Relaxed structures: Fm-3m Mg2Ge(111) on Fd-3m Si(111)

3 cells of Mg2Ge(111) on 4 of Si(111), with [11-2] along [10-1]; the film is strained by −1.1% and −1.1% in the plane and +0.7% along its normal. The learned potential PET-MAD placed the film on the substrate, for up to three pairs of terminations. DFT then relaxed up to 6 Å on each side of the interface, with the rest of the substrate held and the rest of the film rigid, and the same atoms of each slab alone.

The strained slab of Fm-3m Mg2Ge(111) alone (21 Ge and 42 Mg atoms), relaxed in r2SCAN+rVV10:
63
Lattice="7.6806 0 0 -3.8403 6.6516 0 0 0 38.4" pbc="T T F"
Mg 3.156 1.104 7.37
Mg -0.684 3.321 7.37
Mg 3.156 5.538 7.37
Ge 5.716 1.104 8.084
Ge 1.876 3.321 8.084
Ge -1.965 5.539 8.084
Mg 0.596 1.104 9.082
Mg 4.436 3.321 9.082
Mg 0.595 5.539 9.082
Mg 5.715 1.105 10.892
Mg 1.875 3.322 10.892
Mg -1.966 5.539 10.892
Ge 0.594 1.105 11.832
Ge 4.435 3.322 11.832
Ge 0.594 5.539 11.832
Mg 3.154 1.105 12.755
Mg -0.686 3.323 12.755
Mg 3.154 5.54 12.755
Mg 0.595 1.105 14.588
Mg 4.435 3.322 14.588
Mg 0.595 5.539 14.588
Ge 3.156 1.106 15.514
Ge -0.685 3.323 15.514
Ge 3.156 5.54 15.514
Mg 5.714 1.105 16.441
Mg 1.874 3.323 16.441
Mg -1.966 5.54 16.441
Mg 3.155 1.105 18.274
Mg -0.685 3.322 18.274
Mg 3.155 5.539 18.274
Ge 5.716 1.106 19.2
Ge 1.875 3.323 19.2
Ge -1.965 5.54 19.2
Mg 0.594 1.105 20.127
Mg 4.434 3.323 20.127
Mg 0.594 5.54 20.127
Mg 5.715 1.105 21.96
Mg 1.875 3.322 21.96
Mg -1.965 5.539 21.96
Ge 0.595 1.106 22.886
Ge 4.436 3.323 22.886
Ge 0.595 5.54 22.886
Mg 3.154 1.105 23.813
Mg -0.686 3.323 23.813
Mg 3.154 5.54 23.813
Mg 0.595 1.105 25.646
Mg 4.435 3.322 25.646
Mg 0.595 5.539 25.646
Ge 3.155 1.105 26.554
Ge -0.685 3.323 26.554
Ge 3.155 5.54 26.554
Mg 5.715 1.104 27.503
Mg 1.875 3.321 27.503
Mg -1.965 5.538 27.503
Mg 3.154 1.103 29.304
Mg -0.687 3.32 29.304
Mg 3.154 5.537 29.304
Ge 5.712 1.102 30.307
Ge 1.872 3.319 30.307
Ge -1.968 5.536 30.307
Mg 0.59 1.103 31.039
Mg 4.431 3.32 31.039
Mg 0.59 5.537 31.039
